Relaxed structures from a DFT study of an N dangling bond (backed by two Si) near the interface of Si4O5N2 on Si(001)

They can include metastable forms and reference structures, such as a clean host or a free molecule. Learned potentials proposed many of the starting structures, and made any amorphous part.

A reaction's end (H8N22O54Si154), relaxed in r2SCAN:
238
Lattice="11.5491 0 0 0 11.5491 0 -0.5436 -0.5228 28.8671" pbc="T T T"
O 10.912 7.295 0.161
O 0.396 11.347 0.305
O 3.305 11.32 0.329
Si 10.302 11.414 0.508
Si 9.3 3.84 0.568
O 5.147 6.021 0.592
Si 4.947 11.247 0.632
Si 2.197 3.555 0.652
Si 4.569 7.532 0.655
Si 5.194 3.282 0.824
Si 9.469 7.445 1.005
Si 2.27 7.586 1.018
Si 1.847 11.348 1.124
Si 9.562 1.788 1.813
O 5.554 8.068 1.839
Si 5.47 5.233 2.037
Si 1.792 5.522 2.022
Si 9.551 9.576 1.965
Si 5.486 1.456 2.135
Si 1.839 1.826 2.232
Si 9.379 5.513 2.228
Si 5.534 9.658 2.291
Si 1.817 9.42 2.382
Si 7.583 1.719 3.264
Si 11.354 1.858 3.412
Si 7.389 5.602 3.416
Si 11.403 5.556 3.428
Si 7.616 9.649 3.393
Si 3.648 5.557 3.506
Si 11.338 9.452 3.517
Si 3.697 1.722 3.631
Si 3.688 9.562 3.743
Si 7.495 3.648 4.735
Si 7.497 7.606 4.706
Si 7.582 -0.067 4.819
Si 11.354 7.495 4.814
Si 11.362 11.447 4.784
Si 3.698 3.684 4.916
Si 11.377 3.701 4.861
Si 3.696 7.509 4.876
Si 3.641 11.446 5.052
Si 9.406 7.53 6.138
Si 9.476 -0.106 6.194
Si 1.745 3.682 6.238
Si 5.643 3.671 6.217
Si 9.413 3.699 6.164
Si 1.733 7.532 6.188
Si 5.639 7.554 6.186
Si 5.657 11.426 6.222
Si 1.666 -0.114 6.254
Si 9.417 5.628 7.542
Si 1.707 9.474 7.535
Si 9.443 9.478 7.51
Si 1.723 1.781 7.614
Si 5.625 1.766 7.595
Si 9.453 1.793 7.572
Si 1.743 5.627 7.58
Si 5.647 5.626 7.554
Si 5.616 9.481 7.552
Si 3.678 1.754 8.922
Si 7.535 1.761 8.945
Si 3.696 5.634 8.917
Si 11.353 5.632 8.927
Si 3.647 9.497 8.871
Si 7.537 9.491 8.91
Si 11.356 9.486 8.904
Si 11.363 1.781 8.96
Si 7.532 5.631 8.951
Si -0.176 -0.16 10.313
Si 3.658 -0.167 10.284
Si 7.523 -0.158 10.321
Si -0.176 3.698 10.296
Si 3.683 3.679 10.262
Si 7.521 3.683 10.278
Si -0.175 7.588 10.273
Si 3.659 7.598 10.254
Si 7.531 7.585 10.281
Si 9.436 3.648 11.62
Si 1.77 3.662 11.637
Si 5.596 3.688 11.631
Si 9.462 7.61 11.63
Si 5.582 7.664 11.61
Si 1.763 -0.168 11.688
Si 5.564 -0.157 11.663
Si 9.455 -0.152 11.684
Si 1.746 7.563 11.656
Si 9.48 5.618 12.844
Si 5.536 5.7 12.848
Si 5.562 1.761 13.018
Si 1.755 5.591 12.964
Si 1.745 1.759 13.061
Si 9.442 1.764 13.057
Si 1.802 9.466 13.082
Si 5.614 9.527 13.113
Si 9.448 9.498 13.077
Si 7.514 5.781 14.043
Si -0.214 5.443 14.251
Si 3.693 5.678 14.311
Si -0.185 1.713 14.444
Si 7.479 1.729 14.383
Si 3.673 1.816 14.439
Si -0.154 9.425 14.402
Si 3.711 9.463 14.53
Si 7.555 9.63 14.517
Si 7.327 3.864 15.286
Si -0.127 7.368 15.53
Si 7.526 7.554 15.593
Si 3.612 3.812 15.748
Si -0.187 -0.232 15.815
Si 3.733 -0.097 15.82
Si -0.263 3.618 15.838
Si 3.732 7.478 15.877
Si 7.62 -0.01 16.06
Si 9.067 3.864 16.747
Si 5.623 4.449 16.803
Si 9.484 7.089 16.777
Si 1.682 6.885 16.933
Si 1.744 0.178 17.03
H 1.728 1.677 17.041
Si 5.777 6.802 16.951
Si 1.705 4.375 17.068
Si 5.579 -0.039 17.314
N 9.281 5.433 17.413
Si 9.678 -0.035 17.484
O 8.304 2.762 17.776
O 1.364 7.852 18.231
O 5.362 10.114 18.215
N 5.648 1.348 18.429
O 6.044 3.957 18.351
N 9.767 7.638 18.418
O 10.239 1.123 18.541
O 1.992 3.704 18.548
O 6.278 6.976 18.511
O 9.468 10.239 18.469
Si 6.903 2.6 18.606
Si 9.694 6.009 18.948
Si 1.841 -0.05 19.366
Si 9.381 8.938 19.427
O 11.127 5.447 19.457
N 3.557 -0.101 19.617
O 3.41 8.671 19.565
Si 4.425 9.941 19.556
Si 1.801 8.381 19.69
Si 4.538 1.323 19.793
Si 7.131 7.059 19.89
Si 10.866 1.327 20.044
N 1.044 1.493 19.958
Si 1.927 3.043 20.033
N 7.794 8.661 20.02
O 7.413 2.313 20.107
N 8.479 5.92 20.126
N 1.18 9.996 20.06
N 3.485 2.525 20.58
O 1.348 7.11 20.681
O 7.562 -0.308 20.807
Si 0.439 5.709 20.814
O 10.366 9.029 20.768
O 5.408 9.705 20.819
O 10.601 -0.001 20.919
O 10.149 2.506 20.908
H 6.136 6.83 20.939
O 1.327 4.309 20.959
Si 7.013 9.741 21.075
Si 7.05 1.178 21.231
Si -0.108 10.197 21.188
N 5.372 1.153 21.339
Si 9.009 5.646 21.734
N 10.745 5.871 22.03
H 2.912 0.516 22.096
Si 3.891 1.605 22.08
O 8.617 4.157 22.231
Si 9.243 2.672 22.27
O 7.99 1.649 22.458
O 8.094 6.696 22.562
O 7.314 9.272 22.61
O 0.536 10.376 22.677
H 1.04 2.701 23.008
Si 7.227 7.818 23.325
O 5.638 7.431 23.372
H 1.628 2.672 23.46
O 10.155 2.443 23.574
O 3.998 2.024 23.655
H 1.258 4.765 23.738
Si 10.955 6.179 23.718
O 10.782 7.766 24.059
Si 1.003 10.893 24.17
H 7.072 4.384 24.334
N 0.861 5.496 24.313
O 3.224 8.093 24.343
O 2.508 -0.057 24.372
O 9.648 5.543 24.462
O 0.035 0.543 24.644
Si 4.705 7.514 24.693
Si 3.593 1.031 24.921
N 7.833 7.751 24.927
Si 10.477 1.669 24.953
N 0.877 9.485 25.13
N 7.109 4.953 25.169
Si 8.383 6.088 25.321
Si 10.9 8.761 25.341
O 4.911 0.251 25.438
O 4.599 6.027 25.373
O 9.786 9.923 25.439
O 9.197 0.931 25.619
Si 2.196 8.507 25.551
N 5.376 8.618 25.829
O 11.001 2.792 25.978
Si 1.349 5.56 25.969
Si 7.057 8.831 26.043
N 7.271 10.552 26.033
O 3.034 1.955 26.127
Si 5.732 5.145 26.166
O 1.819 7.084 26.236
Si 8.896 11.02 26.253
O 2.474 4.471 26.387
Si 5.933 -0.085 26.668
O 10.879 7.91 26.711
O 2.959 9.393 26.657
N 5.097 3.673 26.793
N 8.866 6.153 26.947
Si 3.402 3.29 27.01
N 0.006 5.259 27.012
Si 4.451 9.103 27.179
O 6.488 1.298 27.307
Si -0.394 3.619 27.35
O 6.29 6.034 27.418
Si 10.456 6.511 27.425
O 7.453 8.38 27.56
O 9.223 11.011 27.845
Si 6.079 2.755 27.928
N 5.103 10.535 27.894
Si 7.623 6.792 27.952
O 0.724 2.829 28.198
O 4.365 7.887 28.222
O 9.892 3.599 28.325
O 7.433 3.448 28.476
H 1.205 7.311 28.532
N 3.19 2.987 28.726

A reaction's end (H8N22O54Si154), relaxed in r2SCAN:
238
Lattice="11.5491 0 0 0 11.5491 0 -0.5436 -0.5228 28.8671" pbc="T T T"
O 10.911 7.295 0.16
O 0.395 11.346 0.304
O 3.304 11.319 0.327
Si 10.301 11.413 0.507
Si 9.299 3.84 0.567
O 5.146 6.021 0.591
Si 4.946 11.247 0.631
Si 2.197 3.555 0.65
Si 4.569 7.532 0.653
Si 5.194 3.281 0.823
Si 9.468 7.445 1.004
Si 2.269 7.585 1.017
Si 1.846 11.348 1.123
Si 9.561 1.787 1.812
O 5.553 8.068 1.837
Si 5.469 5.233 2.036
Si 1.791 5.522 2.02
Si 9.55 9.575 1.963
Si 5.485 1.456 2.134
Si 1.838 1.825 2.231
Si 9.378 5.512 2.227
Si 5.533 9.658 2.29
Si 1.817 9.419 2.381
Si 7.583 1.719 3.263
Si 11.353 1.857 3.411
Si 7.388 5.601 3.415
Si 11.402 5.555 3.427
Si 7.615 9.649 3.392
Si 3.647 5.557 3.505
Si 11.337 9.452 3.515
Si 3.696 1.722 3.63
Si 3.687 9.562 3.741
Si 7.494 3.647 4.734
Si 7.496 7.606 4.705
Si 7.581 -0.068 4.818
Si 11.353 7.495 4.812
Si 11.361 11.446 4.782
Si 3.697 3.684 4.915
Si 11.377 3.7 4.86
Si 3.696 7.509 4.875
Si 3.64 11.445 5.051
Si 9.405 7.53 6.137
Si 9.475 -0.107 6.192
Si 1.744 3.681 6.237
Si 5.642 3.671 6.216
Si 9.412 3.699 6.163
Si 1.732 7.531 6.187
Si 5.638 7.553 6.185
Si 5.656 11.425 6.221
Si 1.665 11.434 6.253
Si 9.416 5.628 7.541
Si 1.706 9.474 7.534
Si 9.442 9.477 7.509
Si 1.722 1.78 7.613
Si 5.624 1.766 7.594
Si 9.452 1.792 7.571
Si 1.742 5.627 7.578
Si 5.646 5.625 7.553
Si 5.615 9.48 7.551
Si 3.677 1.754 8.921
Si 7.534 1.76 8.944
Si 3.696 5.633 8.916
Si 7.531 5.63 8.95
Si 11.352 5.631 8.926
Si 3.646 9.496 8.87
Si 7.536 9.49 8.909
Si 11.355 9.485 8.903
Si 11.362 1.78 8.959
Si -0.177 -0.161 10.312
Si 3.657 -0.167 10.283
Si 7.522 -0.159 10.32
Si -0.177 3.697 10.295
Si 3.683 3.678 10.261
Si 7.52 3.683 10.277
Si -0.176 7.588 10.272
Si 3.658 7.598 10.253
Si 7.53 7.584 10.28
Si 9.435 3.647 11.619
Si 1.769 3.661 11.636
Si 5.596 3.688 11.63
Si 9.461 7.609 11.629
Si 5.581 7.664 11.609
Si 1.762 -0.169 11.687
Si 5.563 -0.158 11.662
Si 9.454 -0.153 11.683
Si 1.746 7.562 11.655
Si 9.479 5.617 12.843
Si 5.535 5.699 12.847
Si 5.561 1.761 13.017
Si 1.754 5.59 12.963
Si 1.744 1.758 13.06
Si 9.442 1.763 13.056
Si 1.801 9.465 13.081
Si 5.613 9.527 13.112
Si 9.447 9.497 13.076
Si 7.513 5.78 14.043
Si -0.215 5.442 14.25
Si 3.693 5.678 14.31
Si -0.186 1.712 14.443
Si 7.478 1.728 14.382
Si 3.672 1.815 14.438
Si -0.154 9.424 14.401
Si 3.711 9.463 14.529
Si 7.554 9.629 14.516
Si 7.326 3.863 15.285
Si -0.127 7.367 15.529
Si 7.526 7.553 15.592
Si 3.612 3.812 15.747
Si -0.188 -0.233 15.814
Si 3.732 -0.098 15.819
Si -0.264 3.617 15.837
Si 3.731 7.477 15.876
Si 7.62 -0.011 16.059
Si 9.066 3.863 16.747
Si 5.623 4.448 16.802
Si 9.483 7.088 16.776
Si 1.681 6.884 16.932
Si 1.744 0.178 17.029
H 1.727 1.676 17.04
Si 5.777 6.801 16.95
Si 1.704 4.374 17.067
Si 5.578 -0.04 17.313
N 9.281 5.432 17.412
Si 9.678 -0.035 17.483
O 8.303 2.761 17.776
O 1.364 7.852 18.23
O 5.362 10.113 18.214
O 6.043 3.956 18.35
N 5.648 1.347 18.429
N 9.767 7.637 18.417
O 10.239 1.122 18.54
O 1.992 3.704 18.547
O 6.277 6.975 18.51
O 9.467 10.238 18.468
Si 6.903 2.599 18.606
Si 9.694 6.008 18.947
Si 1.841 -0.05 19.365
Si 9.381 8.938 19.426
O 11.127 5.446 19.456
N 3.557 -0.102 19.616
O 3.41 8.67 19.564
Si 4.425 9.941 19.556
Si 1.801 8.38 19.689
Si 4.538 1.322 19.793
Si 7.13 7.058 19.889
Si 10.866 1.327 20.043
N 1.044 1.492 19.957
Si 1.927 3.042 20.032
N 7.794 8.66 20.019
O 7.412 2.312 20.106
N 8.479 5.919 20.125
N 1.18 9.995 20.059
N 3.486 2.524 20.579
O 1.348 7.11 20.681
O 7.562 -0.309 20.806
Si 0.439 5.708 20.813
O 10.366 9.028 20.767
O 5.408 9.704 20.818
O 10.601 -0.002 20.918
O 10.149 2.506 20.907
H 6.137 6.829 20.938
O 1.327 4.309 20.958
Si 7.013 9.74 21.074
Si 7.05 1.178 21.231
Si -0.108 10.197 21.187
N 5.372 1.152 21.338
Si 9.008 5.645 21.733
N 10.745 5.871 22.029
H 2.912 0.516 22.096
Si 3.891 1.604 22.08
O 8.617 4.157 22.23
Si 9.243 2.672 22.269
O 7.991 1.648 22.457
O 8.094 6.695 22.561
O 7.314 9.271 22.609
O 0.535 10.376 22.676
H 1.037 2.696 23.008
Si 7.226 7.817 23.324
O 5.638 7.431 23.371
H 1.63 2.665 23.453
O 10.156 2.442 23.573
O 3.998 2.025 23.654
H 1.264 4.77 23.735
Si 10.955 6.178 23.717
O 10.781 7.765 24.058
Si 1.002 10.893 24.169
H 7.072 4.383 24.333
N 0.86 5.496 24.313
O 3.224 8.092 24.342
O 2.508 -0.057 24.371
O 9.648 5.543 24.461
O 0.035 0.542 24.644
Si 4.704 7.514 24.692
Si 3.592 1.031 24.92
N 7.832 7.75 24.926
Si 10.477 1.668 24.952
N 0.876 9.484 25.129
N 7.108 4.952 25.167
Si 8.382 6.087 25.32
Si 10.899 8.761 25.34
O 4.91 0.251 25.436
O 4.598 6.026 25.372
O 9.785 9.922 25.437
O 9.197 0.93 25.617
Si 2.196 8.506 25.55
N 5.375 8.618 25.828
O 11 2.791 25.977
Si 1.349 5.56 25.969
Si 7.057 8.83 26.042
N 7.27 10.552 26.032
O 3.033 1.955 26.126
Si 5.732 5.145 26.165
O 1.819 7.083 26.235
Si 8.896 11.019 26.251
O 2.474 4.471 26.386
Si 5.933 -0.086 26.667
O 10.878 7.909 26.71
O 2.959 9.393 26.655
N 5.097 3.673 26.791
N 8.866 6.152 26.946
Si 3.402 3.29 27.009
N 0.005 5.258 27.011
Si 4.45 9.103 27.178
O 6.488 1.298 27.306
Si -0.394 3.619 27.349
O 6.289 6.034 27.417
Si 10.455 6.511 27.424
O 7.452 8.379 27.559
O 9.223 11.01 27.843
Si 6.078 2.755 27.927
N 5.102 10.534 27.893
Si 7.622 6.792 27.951
O 0.723 2.829 28.197
O 4.365 7.886 28.221
O 9.892 3.598 28.324
O 7.433 3.448 28.474
H 1.204 7.311 28.531
N 3.19 2.986 28.725

A reaction's end (H8N22O54Si154), relaxed in r2SCAN:
238
Lattice="11.5491 0 0 0 11.5491 0 -0.5436 -0.5228 28.8671" pbc="T T T"
O 10.896 7.301 0.163
O 3.289 11.333 0.324
O 0.381 11.36 0.299
Si 10.286 11.427 0.499
Si 9.283 3.852 0.568
O 5.134 6.033 0.591
Si 4.931 11.261 0.625
Si 2.18 3.567 0.653
Si 4.556 7.544 0.652
Si 5.18 3.292 0.825
Si 9.452 7.456 1.004
Si 2.256 7.596 1.013
Si 1.831 11.36 1.12
Si 9.545 1.798 1.81
O 5.538 8.08 1.839
Si 5.455 5.244 2.036
Si 1.776 5.534 2.021
Si 9.536 9.588 1.959
Si 5.47 1.466 2.134
Si 1.821 1.836 2.231
Si 9.362 5.524 2.228
Si 5.518 9.672 2.286
Si 1.802 9.431 2.377
Si 7.568 1.729 3.263
Si 11.336 1.867 3.41
Si 7.373 5.612 3.417
Si 11.386 5.567 3.427
Si 7.6 9.66 3.389
Si 3.632 5.568 3.504
Si 11.322 9.463 3.512
Si 3.68 1.732 3.63
Si 3.672 9.574 3.738
Si 7.479 3.657 4.734
Si 7.481 7.617 4.704
Si 7.566 -0.058 4.818
Si 11.338 7.507 4.811
Si 11.345 11.456 4.782
Si 3.681 3.694 4.914
Si 11.361 3.711 4.859
Si 3.681 7.521 4.873
Si 3.624 11.455 5.051
Si 9.389 7.54 6.136
Si 9.46 -0.098 6.193
Si 1.728 3.691 6.236
Si 5.626 3.68 6.216
Si 9.397 3.708 6.163
Si 1.718 7.542 6.186
Si 5.623 7.564 6.184
Si 5.64 11.434 6.221
Si 1.65 -0.106 6.253
Si 9.401 5.637 7.541
Si 1.691 9.483 7.535
Si 9.427 9.487 7.51
Si 1.706 1.789 7.613
Si 5.608 1.775 7.594
Si 9.437 1.801 7.571
Si 1.727 5.636 7.578
Si 5.631 5.635 7.552
Si 5.6 9.49 7.552
Si 3.662 1.762 8.922
Si 7.519 1.769 8.944
Si 3.68 5.642 8.916
Si 7.516 5.639 8.95
Si 11.336 5.64 8.926
Si 3.631 9.505 8.871
Si 7.52 9.499 8.91
Si 11.339 9.494 8.904
Si 11.347 1.789 8.96
Si -0.192 -0.152 10.313
Si 3.642 -0.159 10.285
Si 7.507 -0.15 10.321
Si -0.192 3.706 10.296
Si 3.667 3.687 10.261
Si 7.504 3.691 10.278
Si -0.191 7.596 10.274
Si 3.643 7.606 10.255
Si 7.514 7.592 10.281
Si 1.754 3.669 11.637
Si 5.58 3.695 11.631
Si 9.419 3.655 11.62
Si 9.445 7.616 11.631
Si 5.566 7.67 11.611
Si 1.746 -0.161 11.688
Si 5.548 -0.15 11.664
Si 9.439 -0.145 11.684
Si 1.73 7.57 11.656
Si 9.463 5.624 12.845
Si 5.52 5.706 12.851
Si 5.546 1.768 13.02
Si 1.738 5.598 12.965
Si 1.729 1.766 13.061
Si 9.426 1.771 13.058
Si 1.787 9.472 13.082
Si 5.598 9.533 13.113
Si 9.431 9.504 13.077
Si 7.498 5.785 14.046
Si -0.231 5.448 14.252
Si 3.676 5.684 14.312
Si -0.201 1.719 14.443
Si 7.463 1.735 14.385
Si 3.656 1.822 14.441
Si -0.169 9.43 14.401
Si 3.696 9.47 14.531
Si 7.539 9.634 14.518
Si 7.31 3.869 15.291
Si -0.143 7.373 15.531
Si 7.512 7.559 15.595
Si -0.2 -0.227 15.812
Si 3.719 -0.091 15.822
Si -0.282 3.623 15.839
Si 3.593 3.818 15.751
Si 3.716 7.484 15.878
Si 7.604 -0.005 16.062
Si 9.048 3.867 16.754
Si 5.604 4.455 16.805
Si 9.469 7.093 16.779
Si 1.665 6.89 16.933
Si 1.73 0.182 17.032
H 1.713 1.681 17.047
Si 5.762 6.809 16.953
Si 1.684 4.381 17.07
Si 5.563 -0.034 17.318
N 9.268 5.437 17.416
Si 9.665 -0.032 17.48
O 8.284 2.769 17.788
O 1.35 7.855 18.235
O 5.345 10.116 18.216
N 5.634 1.349 18.44
O 6.021 3.962 18.353
N 9.756 7.641 18.419
O 10.225 1.126 18.535
O 6.264 6.983 18.512
O 9.461 10.242 18.465
Si 6.882 2.608 18.615
O 1.962 3.717 18.555
Si 9.681 6.013 18.952
Si 1.827 -0.049 19.368
Si 9.371 8.944 19.426
O 11.112 5.446 19.463
N 3.543 -0.1 19.623
O 3.397 8.671 19.569
Si 4.41 9.943 19.559
Si 1.787 8.38 19.694
Si 4.521 1.324 19.802
Si 7.118 7.072 19.89
Si 10.849 1.329 20.04
N 1.027 1.492 19.957
Si 1.904 3.044 20.035
N 7.782 8.675 20.016
O 7.381 2.333 20.122
N 8.463 5.931 20.128
N 1.167 9.996 20.063
N 3.465 2.529 20.575
O 1.337 7.106 20.683
O 7.54 -0.293 20.81
Si 0.425 5.706 20.822
O 10.353 9.031 20.77
O 5.395 9.71 20.82
O 10.584 0 20.915
O 10.127 2.509 20.894
H 6.124 6.855 20.94
O 1.305 4.299 20.979
Si 7 9.752 21.074
Si 7.03 1.192 21.245
Si -0.122 10.201 21.188
N 5.349 1.165 21.356
Si 8.993 5.653 21.735
H 5.681 4.269 22.041
N 10.729 5.878 22.032
H 2.88 0.535 22.096
Si 3.861 1.624 22.083
O 8.61 4.163 22.229
Si 9.238 2.68 22.266
O 7.983 1.659 22.464
H 5.34 4.757 22.487
O 8.079 6.702 22.564
O 7.304 9.281 22.608
O 0.52 10.383 22.677
Si 7.213 7.828 23.323
O 5.623 7.443 23.37
O 10.167 2.457 23.56
O 3.928 2.059 23.654
H 1.225 4.727 23.743
Si 10.942 6.174 23.72
O 10.783 7.759 24.07
Si 0.992 10.902 24.168
H 7.049 4.402 24.329
N 0.844 5.474 24.309
O 3.21 8.105 24.339
O 2.501 -0.059 24.374
O 9.63 5.547 24.463
O 0.043 0.569 24.634
Si 4.69 7.527 24.691
Si 3.565 1.05 24.921
Si 10.473 1.684 24.942
N 7.818 7.761 24.925
N 0.861 9.497 25.131
N 7.092 4.962 25.17
Si 8.366 6.097 25.321
Si 10.887 8.768 25.344
O 4.9 0.283 25.424
O 4.583 6.039 25.37
O 9.772 9.93 25.43
Si 2.179 8.515 25.546
O 9.192 0.938 25.598
N 5.361 8.633 25.825
O 10.985 2.803 25.977
Si 1.332 5.561 25.965
Si 7.043 8.845 26.039
N 7.256 10.567 26.025
O 3.012 1.96 26.14
Si 5.715 5.156 26.166
O 1.793 7.089 26.217
Si 8.884 11.032 26.24
O 2.46 4.481 26.393
Si 5.917 -0.067 26.657
O 10.861 7.926 26.72
O 2.941 9.393 26.658
N 5.079 3.684 26.793
N 8.851 6.166 26.947
Si 3.385 3.299 27.015
N -0.012 5.269 27.01
Si 4.436 9.115 27.176
O 6.476 1.311 27.303
Si -0.411 3.629 27.35
O 6.274 6.047 27.416
Si 10.44 6.523 27.426
O 7.437 8.394 27.557
O 9.212 11.027 27.833
Si 6.063 2.766 27.927
N 5.084 10.552 27.883
Si 7.607 6.807 27.95
O 0.707 2.842 28.199
O 4.358 7.9 28.222
O 9.874 3.608 28.324
O 7.416 3.461 28.477
H 1.192 7.318 28.525
N 3.174 2.998 28.731

A reaction's end (H8N22O54Si154), relaxed in r2SCAN:
238
Lattice="11.5491 0 0 0 11.5491 0 -0.5436 -0.5228 28.8671" pbc="T T T"
O 10.897 7.308 0.148
O 3.291 11.325 0.329
O 0.382 11.352 0.304
Si 10.287 11.418 0.509
Si 9.289 3.845 0.568
O 5.132 6.029 0.59
Si 4.933 11.254 0.632
Si 2.189 3.561 0.653
Si 4.552 7.539 0.652
Si 5.187 3.288 0.825
Si 9.457 7.451 1
Si 2.254 7.592 1.022
Si 1.832 11.354 1.124
Si 9.548 1.792 1.813
O 5.54 8.076 1.833
Si 5.458 5.242 2.035
Si 1.78 5.527 2.024
Si 9.538 9.58 1.965
Si 5.473 1.463 2.136
Si 1.825 1.832 2.232
Si 9.368 5.519 2.226
Si 5.52 9.664 2.29
Si 1.803 9.427 2.385
Si 7.571 1.725 3.264
Si 11.34 1.864 3.412
Si 7.378 5.61 3.414
Si 11.39 5.561 3.429
Si 7.602 9.654 3.392
Si 3.636 5.564 3.506
Si 11.323 9.458 3.518
Si 3.684 1.729 3.631
Si 3.675 9.569 3.743
Si 7.482 3.655 4.733
Si 7.484 7.612 4.706
Si 7.568 -0.062 4.819
Si 11.34 7.501 4.814
Si 11.348 11.453 4.784
Si 3.685 3.69 4.916
Si 11.363 3.707 4.861
Si 3.683 7.516 4.876
Si 3.627 11.452 5.052
Si 9.392 7.536 6.138
Si 9.462 -0.1 6.194
Si 1.731 3.688 6.237
Si 5.629 3.678 6.216
Si 9.399 3.706 6.164
Si 1.72 7.538 6.188
Si 5.625 7.56 6.186
Si 5.643 11.432 6.222
Si 1.652 -0.108 6.254
Si 9.403 5.635 7.542
Si 1.693 9.481 7.535
Si 9.429 9.484 7.51
Si 1.708 1.787 7.613
Si 5.611 1.773 7.594
Si 9.438 1.799 7.572
Si 1.729 5.634 7.579
Si 5.633 5.632 7.553
Si 5.602 9.487 7.552
Si 3.664 1.761 8.921
Si 7.521 1.767 8.945
Si 3.682 5.64 8.916
Si 11.338 5.639 8.927
Si 3.633 9.504 8.87
Si 7.523 9.497 8.91
Si 11.342 9.492 8.904
Si 11.349 1.787 8.96
Si 7.518 5.637 8.951
Si -0.19 -0.153 10.312
Si 3.643 -0.16 10.283
Si 7.509 -0.152 10.32
Si -0.191 3.704 10.296
Si 3.669 3.685 10.261
Si 7.506 3.69 10.278
Si -0.189 7.595 10.273
Si 3.645 7.605 10.254
Si 7.516 7.591 10.281
Si 1.755 3.668 11.637
Si 5.582 3.695 11.63
Si 9.421 3.654 11.619
Si 9.447 7.617 11.63
Si 5.567 7.671 11.609
Si 1.748 -0.161 11.687
Si 5.549 -0.151 11.662
Si 9.441 -0.146 11.684
Si 1.732 7.57 11.655
Si 9.465 5.625 12.843
Si 5.521 5.707 12.847
Si 5.547 1.768 13.017
Si 1.74 5.598 12.963
Si 1.73 1.765 13.061
Si 9.427 1.77 13.057
Si 1.787 9.473 13.081
Si 5.599 9.534 13.112
Si 9.433 9.504 13.077
Si 7.499 5.788 14.042
Si -0.229 5.449 14.25
Si 3.679 5.685 14.31
Si -0.2 1.72 14.443
Si 7.464 1.735 14.382
Si 3.658 1.822 14.438
Si -0.169 9.431 14.402
Si 3.696 9.47 14.529
Si 7.539 9.637 14.516
Si 7.311 3.87 15.284
Si -0.142 7.374 15.53
Si 7.51 7.561 15.591
Si 3.598 3.819 15.746
Si -0.202 -0.225 15.814
Si 3.718 -0.091 15.82
Si -0.279 3.625 15.837
Si 3.716 7.484 15.876
Si 7.605 -0.002 16.06
Si 9.05 3.87 16.745
Si 5.608 4.456 16.802
Si 9.467 7.097 16.774
Si 1.667 6.89 16.932
Si 1.73 0.186 17.028
H 1.713 1.684 17.037
Si 5.762 6.809 16.951
Si 1.69 4.38 17.067
Si 5.563 -0.031 17.314
N 9.262 5.441 17.41
Si 9.663 -0.026 17.485
O 8.288 2.768 17.774
O 1.35 7.857 18.231
O 5.348 10.122 18.216
O 6.03 3.965 18.349
N 5.632 1.357 18.429
N 9.749 7.645 18.415
O 10.225 1.13 18.543
O 1.979 3.706 18.545
O 6.261 6.983 18.512
O 9.452 10.246 18.467
Si 6.888 2.607 18.605
Si 9.674 6.017 18.945
Si 1.827 -0.04 19.365
O 11.109 5.454 19.45
Si 9.366 8.946 19.425
N 3.543 -0.093 19.617
O 3.396 8.679 19.566
Si 4.411 9.95 19.558
Si 1.787 8.39 19.687
Si 4.523 1.331 19.795
Si 7.115 7.067 19.89
Si 10.852 1.335 20.046
N 1.029 1.501 19.958
Si 1.913 3.052 20.034
N 7.779 8.669 20.019
O 7.398 2.32 20.105
N 8.463 5.928 20.126
N 1.166 10.004 20.056
N 3.47 2.533 20.582
O 1.333 7.12 20.682
O 7.548 -0.3 20.81
Si 0.421 5.717 20.804
O 10.352 9.036 20.765
O 5.393 9.712 20.82
O 10.588 0.006 20.92
O 10.134 2.512 20.909
O 1.323 4.331 20.949
H 6.124 6.839 20.942
Si 6.999 9.749 21.076
Si 7.035 1.188 21.231
Si -0.122 10.203 21.185
N 5.357 1.162 21.338
Si 8.999 5.654 21.732
N 10.734 5.887 22.025
H 2.902 0.521 22.096
Si 3.876 1.614 22.084
O 8.613 4.167 22.236
Si 9.232 2.678 22.274
O 7.973 1.661 22.457
O 8.084 6.696 22.569
O 7.303 9.276 22.61
O 0.527 10.379 22.673
H 1.211 2.245 22.964
H 1.359 2.931 23.205
Si 7.214 7.822 23.325
O 5.623 7.439 23.37
O 10.132 2.441 23.581
O 3.99 2.031 23.657
H 1.588 5.372 23.659
Si 10.94 6.197 23.715
O 10.727 7.793 24.017
Si 0.99 10.89 24.169
H 7.067 4.38 24.33
N 0.844 5.518 24.331
O 3.202 8.075 24.347
O 2.491 -0.051 24.374
O 9.658 5.549 24.483
O 0.014 0.534 24.642
Si 4.692 7.514 24.694
Si 3.573 1.044 24.921
N 7.816 7.752 24.928
Si 10.461 1.665 24.953
N 0.861 9.472 25.12
N 7.102 4.952 25.163
Si 8.372 6.09 25.32
Si 10.876 8.761 25.317
O 4.891 0.26 25.441
O 4.591 6.02 25.36
O 9.769 9.925 25.442
O 9.179 0.931 25.622
Si 2.182 8.505 25.562
N 5.358 8.62 25.829
O 10.986 2.778 25.986
Si 1.339 5.573 25.989
Si 7.04 8.833 26.044
N 7.253 10.554 26.033
O 3.016 1.966 26.129
Si 5.723 5.143 26.161
O 1.845 7.086 26.278
Si 8.878 11.021 26.255
O 2.469 4.489 26.406
O 2.948 9.416 26.645
Si 5.917 -0.079 26.667
O 10.869 7.891 26.675
N 5.088 3.673 26.791
N 8.845 6.153 26.948
Si 3.391 3.297 27.013
N -0.018 5.257 26.995
Si 4.433 9.113 27.177
O 6.478 1.301 27.308
Si -0.405 3.616 27.347
O 6.271 6.038 27.412
Si 10.435 6.51 27.414
O 7.435 8.382 27.561
O 9.204 11.009 27.847
Si 6.07 2.758 27.928
N 5.089 10.54 27.895
Si 7.604 6.795 27.952
O 0.718 2.839 28.197
O 4.34 7.896 28.22
O 9.887 3.605 28.331
O 7.426 3.452 28.471
H 1.183 7.318 28.539
N 3.183 2.991 28.73
